Relaxed surfaces of FeCoAl2 (P4/mmm)

Miller indices refer to the conventional cell with roughly a = 2.8 Å, c = 5.7 Å. A slab's termination, or an adsorbate's site, needn't be the most stable one. Unless it was free, the lattice is the bulk crystal's, which may come from another functional.

A (103) slab (28 Al, 14 Co and 14 Fe atoms), relaxed in r2SCAN with the first 20 atoms held:
56
Lattice="5.5627 0 0 2.7813 10.3816 0 0 0 25.2399" pbc="T T F"
Al 4.172 7.999 10.864
Al 6.953 7.999 10.864
Co 2.781 9.984 11.207
Co 5.563 9.984 11.207
Al 1.391 1.587 11.55
Al 4.172 1.587 11.55
Fe 2.781 3.675 12.035
Fe 5.563 3.675 12.035
Al 4.172 5.764 12.519
Al 6.953 5.764 12.519
Co 2.781 7.748 12.862
Co 5.563 7.748 12.862
Al 4.172 9.733 13.205
Al 6.953 9.733 13.205
Fe 2.781 1.44 13.69
Fe 5.563 1.44 13.69
Al 1.391 3.529 14.174
Al 4.172 3.529 14.174
Co 2.781 5.513 14.517
Co 5.563 5.513 14.517
Fe 2.783 10.223 7.127
Fe 5.564 10.223 7.127
Al 1.391 2.05 7.482
Al 4.172 2.05 7.482
Co 2.782 4.003 7.907
Co 5.563 4.003 7.907
Al 4.172 5.993 8.114
Al 6.954 5.993 8.114
Fe 2.781 8.075 8.657
Fe 5.563 8.075 8.657
Al 4.172 10.236 9.228
Al 6.954 10.236 9.228
Co 2.781 1.833 9.567
Co 5.563 1.833 9.567
Al 1.391 3.837 9.886
Al 4.172 3.837 9.886
Fe 2.781 5.941 10.347
Fe 5.563 5.941 10.347
Al 4.172 7.493 14.811
Al 6.953 7.493 14.811
Fe 2.781 9.564 15.356
Fe 5.563 9.564 15.356
Al 1.391 1.276 15.811
Al 4.172 1.276 15.811
Co 2.781 3.339 16.205
Co 5.563 3.339 16.205
Al 4.172 5.335 16.585
Al 6.953 5.335 16.585
Fe 2.781 7.474 16.931
Fe 5.563 7.474 16.931
Al 4.172 9.456 17.627
Al 6.953 9.456 17.627
Co 2.781 0.996 17.74
Co 5.563 0.996 17.74
Al 1.391 2.832 18.113
Al 4.172 2.832 18.113
